Hf2PtAl3 (Cmmm)

Hf2PtAl3 was derived from Ti2PtAl3 (Cmmm; itself a constructed crystal) by replacing Ti by Hf.

r2SCAN: meta-GGA DFT (our DFT code), gave the structure
HSE06: hybrid DFT (our DFT code), relaxed for itself
PBEsol: plane-wave DFT (our DFT code), relaxed for itself
PET-OMat-S: machine-learned potential, relaxed for itself

Computing times, on virtual CPUs of a shared AMD EPYC server
Method | k-points | One run
r2SCAN (our DFT code) | 10×10×9 | 67 s on 1 CPU
r2SCAN (VASP) | 10×10×9 | not given
PBEsol (our DFT code) | 10×10×9 | 71 s on 1 CPU
r2SCAN+SOC (our DFT code) | 10×10×9 | 82 s on 2 CPUs
TM (VASP) | 10×10×9 | not given
HSE06 (our DFT code) | 8×8×7 | 44 s on 6 CPUs
PET-OMat-S | n/a | under 1 s on 1 CPU
One run is the wall time to compute the 6-atom cell from scratch, at fixed geometry with those k-points, plus any analysis of its bands, orbitals and charges, which differs between methods.

HSE06 tends to make a metal's bands too wide and its moments too large, so a GGA is often nearer to measurement. The density of states is a broadened average over interpolated bands, and can be 20% or more from the value at the Fermi level itself.

The crystal is orthorhombic (Cmmm). Its primitive cell in fractional coordinates:
a, b, c = 6.546, 6.546, 4.103 Å; α, β, γ = 90°, 90°, 144.17°
Al 0 0 0
Al 0.8408 0.1592 0.5
Al 0.1592 0.8408 0.5
Hf 0.6605 0.3395 0
Hf 0.3395 0.6605 0
Pt 0.5 0.5 0.5

At 0 K, r2SCAN finds no imaginary vibration at the zone centre.

Property | r2SCAN | HSE06 | PBEsol | PET-OMat-S
Formation energy (eV/atom) | −0.668 | −0.690 | −0.626 | −0.628
Volume per atom (Å³) | 17.15 | 17.24 | 16.93 | 17.38
Bulk modulus (GPa) | n/a | 138 | 139 | 130
Density of states at E_F (states/eV per atom) | 0.47 | 0.40 | 0.53 | n/a
Shear modulus (GPa) | n/a | 82 | 76 | 70
Debye temperature from elasticity (K) | n/a | 363 | 350 | 336
Highest phonon at Γ (cm⁻¹) | 321 | 317 | 318 | 312

It has no band gap in r2SCAN. It has none in HSE06 either.